Relaxed structures: Ti2B3

One point defect at a time was put into Ti2B3: B vacancy (site 1 of 3); B interstitial. The perfect cell has 50 atoms. Its lattice was held, and the atoms relaxed.

Ti2B3 (Cmcm), relaxed in r2SCAN:
{"group": "Cmcm", "cell": {"a": 3.238, "b": 18.994, "c": 3.032}, "sites": [["B", "4c", 0, 0.3363, 0.75], ["B", "4c", 0, 0.3845, 0.25], ["B", "4c", 0, 0.477, 0.25], ["Ti", "4c", 0, 0.0689, 0.25], ["Ti", "4c", 0, 0.2041, 0.75]]}

Ti2B3 (Cmcm), relaxed in PBEsol:
{"group": "Cmcm", "cell": {"a": 3.207, "b": 18.906, "c": 3.022}, "sites": [["B", "4c", 0, 0.3359, 0.25], ["B", "4c", 0, 0.3843, 0.75], ["B", "4c", 0, 0.4769, 0.75], ["Ti", "4c", 0, 0.069, 0.75], ["Ti", "4c", 0, 0.2042, 0.25]]}

A neutral B vacancy (site 1 of 3) in Ti2B3 (Cmcm), 50-atom cell, relaxed in r2SCAN:
49
Lattice="-3.2378 0 -6.0647 6.4756 0 -3.0323 1.6189 -9.4969 3.0323" pbc="T T T"
Ti -0.004 -1.298 -6.802
Ti 3.234 -1.301 -6.805
B 1.614 -3.225 -6.715
Ti 4.852 -8.191 -5.309
B 3.238 -6.383 -5.307
Ti -0.011 -3.864 -5.297
Ti 3.238 -3.867 -5.307
B -1.65 -2.19 -5.311
B 1.62 -2.203 -5.299
B 4.855 -2.203 -5.314
B -1.62 -0.434 -5.307
B 1.62 -0.443 -5.306
B 4.856 -0.443 -5.307
B 4.862 -3.225 -3.898
B 0 -9.057 -3.79
B 3.237 -9.067 -3.792
B 0 -7.296 -3.79
B 3.237 -7.291 -3.784
Ti -1.625 -5.63 -3.807
Ti 1.625 -5.63 -3.773
Ti 4.857 -5.624 -3.787
B -1.627 -3.103 -3.802
B 1.627 -3.103 -3.779
Ti 0 -1.312 -3.79
Ti 3.241 -1.301 -3.808
Ti 1.628 -8.192 -2.275
Ti 4.857 -8.199 -2.274
B -0.004 -6.381 -2.275
B 3.238 -6.375 -2.27
B 6.476 -6.375 -2.278
Ti 0.011 -3.864 -2.284
Ti 3.304 -3.827 -2.268
Ti 6.409 -3.827 -2.281
B 1.65 -2.19 -2.269
B 1.62 -0.434 -2.274
B 4.857 -0.396 -2.274
B -0.005 -9.059 -0.759
B 3.242 -9.059 -0.757
B 6.476 -9.067 -0.756
B 0 -7.298 -0.758
B 3.238 -7.298 -0.758
B 6.476 -7.291 -0.764
Ti 1.619 -5.617 -0.758
Ti 4.856 -5.624 -0.761
B 1.619 -3.101 -0.758
Ti 0.004 -1.298 -0.779
Ti 1.61 -8.192 0.759
Ti 4.861 -8.191 0.761
B 3.242 -6.381 0.759

A neutral B vacancy (site 1 of 3) in Ti2B3 (Cmcm), 50-atom cell, relaxed in PBEsol:
49
Lattice="-3.2068 0 -6.0444 6.4136 0 -3.0222 1.6034 -9.4528 3.0222" pbc="T T T"
Ti -0.003 -1.296 -6.779
Ti 3.203 -1.299 -6.783
B 1.598 -3.207 -6.698
Ti 4.806 -8.152 -5.291
B 3.207 -6.349 -5.289
Ti 3.207 -3.854 -5.289
Ti -0.01 -3.849 -5.279
B -1.631 -2.183 -5.293
B 1.605 -2.194 -5.282
B 4.809 -2.194 -5.296
B -1.605 -0.434 -5.289
B 1.605 -0.441 -5.288
B 4.809 -0.441 -5.29
B 4.816 -3.207 -3.88
B 0 -9.015 -3.778
B 3.206 -9.026 -3.779
B 0 -7.26 -3.778
B 3.206 -7.257 -3.772
Ti -1.61 -5.6 -3.794
Ti 1.61 -5.6 -3.762
Ti 4.811 -5.593 -3.775
B -1.612 -3.097 -3.788
B 1.612 -3.097 -3.767
Ti 0 -1.308 -3.778
Ti 3.211 -1.299 -3.795
Ti 1.612 -8.152 -2.268
Ti 4.81 -8.159 -2.267
B -0.004 -6.345 -2.268
B 3.207 -6.34 -2.263
B 6.414 -6.34 -2.27
Ti 0.01 -3.849 -2.277
Ti 3.271 -3.81 -2.26
Ti 6.35 -3.81 -2.273
B 1.631 -2.183 -2.262
B 1.605 -0.434 -2.266
B 4.81 -0.403 -2.267
B -0.004 -9.016 -0.756
B 3.211 -9.016 -0.755
B 6.414 -9.026 -0.754
B 0 -7.261 -0.755
B 3.207 -7.261 -0.756
B 6.414 -7.257 -0.761
Ti 1.603 -5.589 -0.756
Ti 4.81 -5.593 -0.759
B 1.603 -3.094 -0.756
Ti 0.003 -1.296 -0.776
Ti 1.595 -8.152 0.757
Ti 4.814 -8.152 0.758
B 3.211 -6.345 0.756

A neutral B interstitial in Ti2B3 (Cmcm), 50-atom cell, relaxed in r2SCAN:
51
Lattice="-3.2378 0 -6.0647 6.4756 0 -3.0323 1.6189 -9.4969 3.0323" pbc="T T T"
B 1.619 -3.159 -6.848
Ti -0.006 -1.304 -6.832
Ti 3.256 -1.316 -6.815
Ti 4.856 -8.199 -5.297
B 3.238 -6.4 -5.307
Ti -0.009 -3.893 -5.315
Ti 3.238 -3.895 -5.307
B -1.568 -2.153 -5.292
B 1.612 -2.214 -5.334
B 4.864 -2.214 -5.279
B 1.617 -0.455 -5.32
B 4.859 -0.455 -5.293
B -1.611 -0.431 -5.302
B 0 -9.064 -3.79
B 3.239 -9.078 -3.795
B 0 -7.324 -3.79
B 3.23 -7.321 -3.796
Ti -1.594 -5.66 -3.767
Ti 1.594 -5.66 -3.814
Ti 4.855 -5.633 -3.752
B 4.857 -3.159 -3.765
B -1.57 -3.083 -3.754
B 1.57 -3.083 -3.827
Ti 0 -1.298 -3.79
Ti 3.219 -1.316 -3.798
Ti 1.619 -8.208 -2.279
Ti 4.857 -8.197 -2.274
B -0.003 -6.411 -2.269
B 3.198 -6.43 -2.282
B 6.515 -6.43 -2.267
B 4.857 -4.012 -2.274
Ti 0.009 -3.893 -2.266
Ti 2.922 -3.909 -2.283
Ti 6.792 -3.909 -2.265
B 1.568 -2.153 -2.289
B 4.857 -2.219 -2.274
B 4.857 -0.458 -2.274
B 1.611 -0.431 -2.279
B 3.238 -9.072 -0.767
B 6.474 -9.078 -0.753
B 0.002 -7.324 -0.755
B 3.235 -7.324 -0.761
B 6.484 -7.321 -0.752
Ti 1.619 -5.687 -0.758
Ti 4.858 -5.633 -0.797
B 1.619 -3.024 -0.758
B 0 -9.072 -0.749
Ti 0.006 -1.304 -0.749
Ti 4.857 -8.199 0.748
Ti 1.619 -8.208 0.763
B 3.241 -6.411 0.753

A neutral B interstitial in Ti2B3 (Cmcm), 50-atom cell, relaxed in PBEsol:
51
Lattice="-3.2068 0 -6.0444 6.4136 0 -3.0222 1.6034 -9.4528 3.0222" pbc="T T T"
B 1.604 -3.155 -6.824
Ti -0.005 -1.299 -6.81
Ti 3.224 -1.313 -6.793
Ti 4.81 -8.16 -5.28
B 3.207 -6.364 -5.289
Ti -0.007 -3.875 -5.299
Ti 3.207 -3.878 -5.289
B 1.597 -2.206 -5.318
B 4.817 -2.206 -5.26
B -1.55 -2.145 -5.273
B 1.602 -0.454 -5.302
B 4.812 -0.454 -5.276
B -1.596 -0.428 -5.284
B 0 -9.021 -3.778
B 3.208 -9.035 -3.783
B 0 -7.286 -3.778
B 3.199 -7.284 -3.783
Ti -1.58 -5.631 -3.753
Ti 1.58 -5.631 -3.803
B 4.809 -3.155 -3.753
B 1.551 -3.074 -3.815
Ti 0 -1.292 -3.778
Ti 3.19 -1.313 -3.784
Ti 4.809 -5.61 -3.742
B -1.551 -3.074 -3.741
Ti 1.603 -8.168 -2.271
Ti 4.81 -8.158 -2.267
B -0.001 -6.374 -2.262
B 3.169 -6.391 -2.274
B 6.452 -6.391 -2.259
B 4.81 -4.008 -2.267
Ti 0.007 -3.875 -2.257
Ti 2.887 -3.892 -2.275
Ti 6.733 -3.892 -2.258
B 4.81 -2.214 -2.267
B 1.55 -2.145 -2.283
B 4.81 -0.458 -2.267
B 1.596 -0.428 -2.271
B 3.207 -9.028 -0.765
B 6.412 -9.035 -0.751
B 0.002 -7.286 -0.752
B 3.205 -7.286 -0.759
Ti 1.603 -5.658 -0.756
Ti 4.812 -5.61 -0.791
B 1.603 -3.012 -0.756
B 0 -9.028 -0.746
B 6.422 -7.284 -0.75
Ti 0.005 -1.299 -0.745
Ti 4.811 -8.16 0.747
Ti 1.604 -8.168 0.76
B 3.208 -6.374 0.751
